Relaxed surfaces of VO2Cl (Pnma)

Miller indices refer to the conventional cell with roughly a = 18.8 Å, b = 3.6 Å, c = 3.8 Å. A slab's termination, or an adsorbate's site, needn't be the most stable one. Unless it was free, the lattice is the bulk crystal's, which may come from another functional.

A (101) slab (12 Cl, 24 O and 12 V atoms), relaxed in r2SCAN+rVV10:
48
Lattice="3.5538 0 0 0 18.3489 0 0 0 27.191" pbc="T T F"
O 2.665 2.354 7.2
O 0.888 9.489 7.678
Cl 2.665 14.089 8.568
V 2.665 2.759 8.702
Cl 2.665 4.919 8.662
V 0.888 9.815 9.199
O 0.888 2.506 9.254
O 0.888 11.835 9.307
O 2.665 10.29 9.579
O 2.665 1.006 9.717
V 2.665 12.258 9.712
Cl 0.888 7.876 10.15
Cl 0.888 17.013 10.097
V 0.888 0.818 10.272
O 2.665 12.695 11.223
O 2.665 3.404 11.31
O 0.888 1.124 11.815
O 0.888 10.445 11.839
Cl 2.665 5.984 12.704
V 2.665 3.827 12.823
Cl 2.665 15.212 12.91
O 0.888 3.603 13.359
V 0.888 10.782 13.374
O 0.888 12.799 13.449
O 2.665 11.234 13.742
O 2.665 2.082 13.832
V 2.665 13.251 13.817
Cl 0.888 8.821 14.281
V 0.888 1.857 14.368
Cl 0.888 18.05 14.487
O 2.665 4.56 15.376
O 2.665 13.589 15.352
O 0.888 2.28 15.881
O 0.888 11.338 15.968
V 2.665 4.867 16.919
Cl 2.665 16.158 17.041
Cl 2.665 7.02 17.094
O 0.888 4.678 17.474
V 0.888 11.776 17.479
O 0.888 13.743 17.612
O 2.665 3.178 17.937
O 2.665 12.198 17.884
V 2.665 14.218 17.992
Cl 0.888 0.765 18.529
V 0.888 2.925 18.489
Cl 0.888 9.945 18.623
O 2.665 14.545 19.513
O 0.888 3.33 19.991

A (201) slab (12 Cl, 24 O and 12 V atoms), relaxed in r2SCAN+rVV10 with the first 20 atoms held:
48
Lattice="3.5538 0 0 0 19.7188 0 0 0 27.7176" pbc="T T F"
O 2.665 15.298 11.828
O 0.888 5.108 11.965
Cl 2.665 10.009 12.006
V 2.665 7.902 12.483
Cl 0.888 13.062 12.881
O 2.665 17.942 12.878
O 0.888 7.766 13.043
O 2.665 6.34 13.759
Cl 2.665 1.043 13.921
O 0.888 15.882 13.924
V 0.888 6.203 14.319
Cl 0.888 4.097 14.796
O 2.665 8.997 14.836
O 0.888 18.526 14.974
V 2.665 19.043 15.229
V 0.888 16.544 15.351
O 2.665 17.061 15.606
O 0.888 6.871 15.744
Cl 2.665 11.772 15.784
V 2.665 9.665 16.261
O 2.665 5.363 7.205
Cl 2.665 8.168 8.128
V 2.665 6.062 8.595
O 0.888 5.928 9.188
O 2.665 4.549 9.942
Cl 2.665 18.811 10.006
O 0.888 14.101 10.128
V 0.888 4.481 10.524
Cl 0.888 2.34 10.813
O 2.665 7.233 11.06
O 0.888 16.736 11.158
V 0.888 14.752 11.542
V 2.665 17.23 11.479
Cl 0.888 14.83 16.665
O 2.665 19.711 16.651
O 0.888 9.623 16.855
O 2.665 8.246 17.632
Cl 2.665 2.882 17.717
O 0.888 17.662 17.753
V 0.888 8.127 18.227
Cl 0.888 6.027 18.72
O 0.888 0.659 18.814
V 2.665 1.208 19.079
V 0.888 18.431 19.124
O 2.665 18.933 19.422
O 0.888 8.847 19.607
O 2.665 1.866 20.489
Cl 0.888 16.914 20.658

A (301) slab (16 Cl, 32 O and 16 V atoms), relaxed in r2SCAN+rVV10:
64
Lattice="3.5538 0 0 0 21.8117 0 0 0 29.4844" pbc="T T F"
O 2.665 9.149 7.241
Cl 2.665 0.937 7.62
Cl 2.665 12.071 7.674
V 2.665 10.074 8.493
O 0.888 18.157 8.556
O 0.888 10.042 9.1
O 0.888 20.953 9.168
V 2.665 21.499 9.378
V 0.888 19.047 9.833
O 2.665 19.631 10.008
O 2.665 8.812 10.076
O 2.665 0.667 10.607
V 0.888 8.837 10.661
O 2.665 11.621 10.709
Cl 2.665 3.64 11.132
Cl 2.665 14.526 11.094
Cl 0.888 6.767 11.273
Cl 0.888 17.637 11.464
O 0.888 9.677 11.989
V 2.665 12.555 11.972
O 0.888 20.657 12.077
O 0.888 1.652 12.591
O 0.888 12.531 12.554
V 2.665 2.21 12.753
V 0.888 21.588 13.342
O 2.665 0.339 13.493
O 2.665 11.279 13.538
O 2.665 3.136 14.023
V 0.888 11.266 14.118
O 2.665 14.106 14.097
Cl 2.665 6.121 14.505
Cl 2.665 17.014 14.502
Cl 0.888 9.287 14.983
Cl 0.888 20.18 14.979
O 0.888 12.194 15.388
V 2.665 15.035 15.366
O 0.888 1.353 15.462
O 0.888 15.021 15.946
O 0.888 4.15 15.992
V 2.665 4.712 16.143
V 0.888 2.279 16.732
O 2.665 2.837 16.893
O 2.665 13.769 16.93
O 2.665 5.644 17.408
V 0.888 13.746 17.512
O 2.665 16.623 17.495
Cl 2.665 8.663 18.02
Cl 2.665 19.533 18.212
Cl 0.888 0.849 18.353
Cl 0.888 11.775 18.391
O 0.888 14.68 18.776
V 2.665 17.463 18.823
O 0.888 3.822 18.877
O 0.888 17.489 19.409
O 0.888 6.67 19.477
V 2.665 7.254 19.651
V 0.888 4.802 20.106
O 2.665 5.347 20.316
O 2.665 16.258 20.384
O 2.665 8.144 20.928
V 0.888 16.227 20.991
Cl 0.888 14.23 21.81
Cl 0.888 3.552 21.864
O 0.888 17.152 22.243

A (401) slab (16 Cl, 32 O and 16 V atoms), relaxed in r2SCAN+rVV10 with the first 31 atoms held:
64
Lattice="3.5538 0 0 0 24.4425 0 0 0 29.732" pbc="T T F"
O 2.665 10.827 11.788
Cl 2.665 13.759 11.831
O 0.888 19.938 11.84
O 0.888 22.777 12.02
V 2.665 23.347 12.103
V 0.888 8.01 12.16
V 2.665 11.904 12.936
V 0.888 21.009 12.993
O 2.665 21.579 13.075
Cl 0.888 6.155 13.265
O 0.888 9.086 13.308
O 2.665 24.419 13.256
Cl 2.665 2.98 13.376
O 0.888 11.947 13.511
O 2.665 10.812 14.633
O 2.665 13.672 14.836
Cl 0.888 19.779 14.768
Cl 2.665 16.604 14.879
O 0.888 22.783 14.888
O 0.888 1.179 15.069
V 2.665 1.75 15.151
V 0.888 10.855 15.208
V 2.665 14.748 15.984
V 0.888 23.854 16.041
O 2.665 24.424 16.123
O 2.665 2.821 16.304
Cl 0.888 8.999 16.313
Cl 2.665 5.825 16.424
O 0.888 11.931 16.356
O 0.888 14.792 16.559
O 2.665 13.657 17.681
Cl 2.665 21.37 7.166
O 2.665 7.742 8.729
Cl 2.665 10.696 8.689
O 0.888 16.973 8.795
O 0.888 19.83 8.964
V 2.665 20.401 9.093
V 2.665 8.857 9.814
V 0.888 18.047 9.922
O 2.665 18.649 9.996
O 2.665 21.555 10.162
Cl 2.665 0.139 10.331
O 0.888 8.932 10.416
O 2.665 7.865 11.583
Cl 0.888 16.896 11.746
Cl 0.888 22.621 17.815
O 2.665 16.533 17.872
O 0.888 1.184 17.975
Cl 2.665 19.512 18.136
O 0.888 4.079 18.177
V 2.665 4.678 18.251
V 0.888 13.699 18.26
V 0.888 2.32 19.062
V 2.665 17.562 19.06
O 2.665 2.891 19.199
O 2.665 5.752 19.377
Cl 0.888 11.846 19.369
O 0.888 14.78 19.402
O 0.888 17.674 19.636
O 2.665 16.592 20.777
Cl 0.888 1.318 20.973
V 0.888 16.648 21.381
Cl 0.888 14.79 22.478
O 0.888 17.742 22.488
